Relaxed structures: R3m MoS2(0001) on R-3m SrNiF6(11-20)

9 cells of MoS2(0001) on 3 of SrNiF6(11-20), with [5-1-40] along [2-201]; the film is strained by +2.5% and −0.2% in the plane and −0.1% along its normal. The learned potential PET-MAD placed the film on the substrate, for up to three pairs of terminations. DFT then relaxed up to 6 Å on each side of the interface, with the rest of the substrate held and the rest of the film rigid, and the same atoms of each slab alone.

The interface (108 F, 36 Mo, 18 Ni, 72 S and 18 Sr atoms), relaxed in r2SCAN+rVV10:
252
Lattice="-6.1036 5.8058 0 -7.7654 -5.8058 0 0 0 57.6" pbc="T T F"
F -12.665 -0.678 6.719
F -8.042 -0.678 6.719
F -3.419 -0.678 6.719
F -10.482 0.705 6.702
F -5.859 0.705 6.702
F -1.236 0.705 6.702
F -6.271 -4.211 7.902
F -10.744 -1.579 7.875
F -6.121 -1.579 7.875
Ni -11.56 0.008 7.906
Ni -6.937 0.008 7.906
Ni -2.314 0.008 7.906
F -7.752 1.595 7.902
F -3.129 1.595 7.902
F -7.602 4.227 7.875
Sr -8.509 -2.894 8.109
Sr -3.886 -2.894 8.109
Sr -5.367 2.912 8.109
F -12.645 -0.635 9.187
F -8.022 -0.635 9.187
F -3.399 -0.635 9.187
F -10.448 0.639 9.171
F -5.825 0.639 9.171
F -1.202 0.639 9.171
F -7.32 -3.506 10.325
F -9.708 -2.28 10.317
F -5.085 -2.28 10.317
F -8.801 2.3 10.325
F -4.178 2.3 10.325
F -6.566 3.526 10.317
Sr -9.252 0.003 11.514
Sr -4.629 0.003 11.514
Sr -0.006 0.003 11.514
F -11.552 1.299 11.539
F -6.929 1.299 11.539
F -2.306 1.299 11.539
Ni -10.819 -2.899 11.556
Ni -6.196 -2.899 11.556
F -11.565 -1.291 11.553
F -6.942 -1.291 11.553
F -2.319 -1.291 11.553
Ni -7.677 2.907 11.556
F -7.328 -3.509 12.776
F -9.683 -2.296 12.776
F -5.06 -2.296 12.776
F -8.809 2.296 12.776
F -4.186 2.296 12.776
F -6.541 3.51 12.776
F -12.691 -0.607 13.843
F -8.069 -0.607 13.843
F -3.446 -0.607 13.843
F -10.424 0.607 13.843
F -5.801 0.607 13.843
F -1.177 0.607 13.843
F -6.189 -4.187 15.07
Sr -8.506 -2.903 15.07
Sr -3.883 -2.903 15.07
F -10.822 -1.618 15.07
F -6.199 -1.619 15.07
Ni -11.557 0 15.07
Ni -6.935 0 15.07
Ni -2.312 0 15.07
F -7.67 1.619 15.07
F -3.047 1.619 15.07
Sr -5.363 2.903 15.07
F -7.68 4.187 15.07
F -12.691 -0.607 16.297
F -8.069 -0.607 16.297
F -3.446 -0.607 16.297
F -10.424 0.607 16.297
F -5.801 0.607 16.297
F -1.177 0.607 16.297
F -7.328 -3.509 17.364
F -9.683 -2.296 17.364
F -5.06 -2.296 17.364
F -8.809 2.296 17.364
F -4.186 2.296 17.364
F -6.541 3.51 17.364
Ni -6.194 -2.903 18.591
F -11.553 -1.284 18.591
F -6.93 -1.284 18.591
F -2.307 -1.284 18.591
Sr -9.246 0 18.591
Sr -4.623 0 18.591
Sr 0 0 18.591
F -11.562 1.284 18.591
F -6.939 1.284 18.591
F -2.316 1.284 18.591
Ni -7.675 2.903 18.591
Ni -3.052 2.903 18.591
F -7.328 -3.509 19.818
F -9.683 -2.296 19.818
F -5.06 -2.296 19.818
F -8.809 2.296 19.818
F -4.186 2.296 19.818
F -6.541 3.51 19.818
F -12.691 -0.607 20.885
F -8.069 -0.607 20.885
F -3.446 -0.607 20.885
F -10.424 0.607 20.885
F -5.801 0.607 20.885
F -1.177 0.607 20.885
F -6.195 -4.197 22.119
Sr -8.504 -2.908 22.103
F -10.811 -1.618 22.111
F -6.186 -1.615 22.108
Ni -11.555 -0.004 22.104
Ni -6.933 -0.003 22.103
Ni -2.312 -0.002 22.105
F -7.679 1.61 22.116
F -3.058 1.611 22.122
Sr -9.985 2.9 22.104
Sr -5.364 2.903 22.105
F -7.669 4.191 22.115
F -12.674 -0.631 23.344
F -8.049 -0.634 23.342
F -3.435 -0.626 23.34
F -10.425 0.614 23.334
F -5.812 0.624 23.342
F -1.189 0.62 23.343
F -7.287 -3.548 24.479
F -9.716 -2.291 24.477
F -5.097 -2.262 24.465
F -8.762 2.244 24.482
F -4.168 2.28 24.504
F -6.591 3.549 24.499
Sr -9.227 -0.021 25.465
Sr -4.631 0 25.467
Sr -6.103 5.802 25.474
Ni -6.173 -2.924 25.729
F -11.45 1.296 25.727
Ni -10.812 -2.905 25.751
F -11.601 -1.295 25.784
F -7.003 -1.33 25.789
F -2.432 -1.326 25.764
F -6.839 1.32 25.789
F -2.261 1.288 25.778
Ni -7.69 2.901 25.751
F -7.242 -3.661 26.936
F -9.678 -2.235 26.937
F -5.072 -2.23 26.926
F -8.777 2.166 26.944
F -4.149 2.246 26.971
F -6.629 3.643 26.965
S -8.123 -2.701 29.445
S -11.022 -1.42 29.436
S -5.524 -0.762 29.439
S -8.428 0.507 29.431
S -2.933 1.157 29.441
S -11.319 1.804 29.429
S -5.831 2.438 29.44
S -8.734 3.751 29.432
S -6.144 5.68 29.426
Mo -7.05 -4.215 30.972
Mo -9.95 -2.928 30.979
Mo -4.461 -2.286 30.971
Mo -7.361 -0.996 30.98
Mo -1.873 -0.352 30.98
Mo -10.263 0.293 30.978
Mo -4.768 0.942 30.987
Mo -7.67 2.232 30.968
Mo -5.083 4.161 30.973
S -8.116 -2.708 32.517
S -11.019 -1.419 32.515
S -5.525 -0.777 32.515
S -8.426 0.519 32.509
S -2.933 1.162 32.519
S -11.322 1.809 32.51
S -5.842 2.452 32.515
S -8.734 3.739 32.511
S -6.141 5.679 32.508
S -8.846 -4.393 35.553
S -6.258 -2.458 35.553
S -9.155 -1.168 35.553
S -3.669 -0.522 35.553
S -12.052 0.123 35.553
S -6.567 0.768 35.553
S -9.464 2.058 35.553
S -3.978 2.703 35.553
S -6.875 3.993 35.553
Mo -8.091 -2.679 37.099
Mo -10.988 -1.388 37.099
Mo -5.503 -0.743 37.099
Mo -8.4 0.547 37.099
Mo -2.914 1.192 37.099
Mo -11.297 1.837 37.099
Mo -5.811 2.482 37.099
Mo -8.709 3.772 37.099
Mo -6.12 5.707 37.099
S -8.847 -4.394 38.645
S -6.258 -2.458 38.645
S -9.156 -1.168 38.645
S -3.67 -0.523 38.645
S -12.053 0.122 38.645
S -6.567 0.767 38.645
S -9.465 2.057 38.645
S -3.979 2.702 38.645
S -6.876 3.993 38.645
S -7.018 -4.178 41.747
S -9.915 -2.888 41.747
S -4.429 -2.243 41.747
S -7.326 -0.953 41.747
S -1.841 -0.307 41.747
S -10.224 0.338 41.747
S -4.738 0.983 41.747
S -7.635 2.273 41.747
S -5.047 4.208 41.747
Mo -8.851 -4.399 43.294
Mo -6.262 -2.464 43.294
Mo -9.16 -1.173 43.294
Mo -3.674 -0.528 43.294
Mo -12.057 0.117 43.294
Mo -6.571 0.762 43.294
Mo -9.469 2.052 43.294
Mo -3.983 2.697 43.294
Mo -6.88 3.987 43.294
S -7.018 -4.178 44.839
S -9.916 -2.888 44.839
S -4.43 -2.243 44.839
S -7.327 -0.953 44.839
S -1.841 -0.308 44.839
S -10.225 0.337 44.839
S -4.739 0.982 44.839
S -7.636 2.272 44.839
S -5.048 4.208 44.839
S -8.077 -2.653 47.871
S -10.974 -1.363 47.871
S -5.488 -0.718 47.871
S -8.386 0.572 47.871
S -2.9 1.217 47.871
S -11.283 1.862 47.871
S -5.797 2.507 47.871
S -8.695 3.798 47.871
S -6.106 5.733 47.871
Mo -7.014 -4.166 49.415
Mo -9.911 -2.876 49.415
Mo -4.425 -2.231 49.415
Mo -7.323 -0.941 49.415
Mo -1.837 -0.296 49.415
Mo -10.22 0.349 49.415
Mo -4.734 0.994 49.415
Mo -7.631 2.285 49.415
Mo -5.043 4.22 49.415
S -8.078 -2.654 50.96
S -10.975 -1.364 50.96
S -5.489 -0.719 50.96
S -8.387 0.571 50.96
S -2.901 1.216 50.96
S -11.284 1.861 50.96
S -5.798 2.506 50.96
S -8.696 3.797 50.96
S -6.107 5.732 50.96

The strained slab of R3m MoS2(0001) alone (36 Mo and 72 S atoms), relaxed in r2SCAN+rVV10:
108
Lattice="-6.1036 5.8058 0 -7.7654 -5.8058 0 0 0 34.56" pbc="T T F"
S -8.11 -2.715 6.505
S -11.007 -1.425 6.505
S -5.521 -0.78 6.504
S -8.419 0.51 6.504
S -2.933 1.155 6.505
S -11.316 1.8 6.505
S -5.83 2.445 6.505
S -8.728 3.735 6.505
S -6.139 5.671 6.505
Mo -7.044 -4.226 8.047
Mo -9.942 -2.936 8.047
Mo -4.456 -2.291 8.047
Mo -7.353 -1.001 8.047
Mo -1.868 -0.356 8.047
Mo -10.251 0.289 8.047
Mo -4.765 0.934 8.047
Mo -7.662 2.225 8.047
Mo -5.074 4.16 8.047
S -8.11 -2.716 9.588
S -11.007 -1.425 9.588
S -5.521 -0.78 9.588
S -8.419 0.51 9.588
S -2.933 1.155 9.588
S -11.316 1.8 9.588
S -5.83 2.445 9.588
S -8.728 3.735 9.588
S -6.139 5.671 9.588
S -8.859 -4.424 12.64
S -6.271 -2.488 12.64
S -9.168 -1.198 12.64
S -3.683 -0.553 12.64
S -12.066 0.092 12.64
S -6.58 0.737 12.64
S -9.477 2.027 12.64
S -3.991 2.672 12.64
S -6.889 3.963 12.64
Mo -8.104 -2.709 14.186
Mo -11.002 -1.419 14.186
Mo -5.516 -0.774 14.186
Mo -8.413 0.516 14.186
Mo -2.928 1.161 14.186
Mo -11.311 1.806 14.186
Mo -5.825 2.451 14.186
Mo -8.722 3.742 14.186
Mo -6.134 5.677 14.186
S -8.86 -4.424 15.731
S -6.272 -2.489 15.731
S -9.169 -1.199 15.731
S -3.683 -0.554 15.731
S -12.066 0.092 15.731
S -6.581 0.737 15.731
S -9.478 2.027 15.731
S -3.992 2.672 15.731
S -6.89 3.962 15.731
S -7.031 -4.209 18.834
S -9.928 -2.918 18.834
S -4.442 -2.273 18.834
S -7.34 -0.983 18.834
S -1.854 -0.338 18.834
S -10.237 0.307 18.834
S -4.751 0.952 18.834
S -7.649 2.242 18.834
S -5.06 4.178 18.834
Mo -8.864 -4.429 20.38
Mo -6.276 -2.494 20.38
Mo -9.173 -1.204 20.38
Mo -3.687 -0.559 20.38
Mo -12.071 0.086 20.38
Mo -6.585 0.731 20.38
Mo -9.482 2.021 20.38
Mo -3.996 2.666 20.38
Mo -6.894 3.957 20.38
S -7.032 -4.209 21.925
S -9.929 -2.919 21.925
S -4.443 -2.274 21.925
S -7.341 -0.984 21.925
S -1.855 -0.339 21.925
S -10.238 0.307 21.925
S -4.752 0.952 21.925
S -7.649 2.242 21.925
S -5.061 4.177 21.925
S -8.09 -2.684 24.958
S -10.988 -1.394 24.958
S -5.502 -0.749 24.958
S -8.399 0.542 24.958
S -2.913 1.187 24.958
S -11.296 1.832 24.958
S -5.811 2.477 24.958
S -8.708 3.767 24.958
S -6.12 5.702 24.958
Mo -7.027 -4.197 26.502
Mo -9.924 -2.907 26.502
Mo -4.439 -2.262 26.502
Mo -7.336 -0.971 26.502
Mo -1.85 -0.326 26.502
Mo -10.233 0.319 26.502
Mo -4.747 0.964 26.502
Mo -7.645 2.254 26.502
Mo -5.056 4.189 26.502
S -8.091 -2.685 28.047
S -10.989 -1.395 28.047
S -5.503 -0.75 28.047
S -8.4 0.541 28.047
S -2.914 1.186 28.047
S -11.298 1.831 28.047
S -5.812 2.476 28.047
S -8.709 3.766 28.047
S -6.121 5.701 28.047
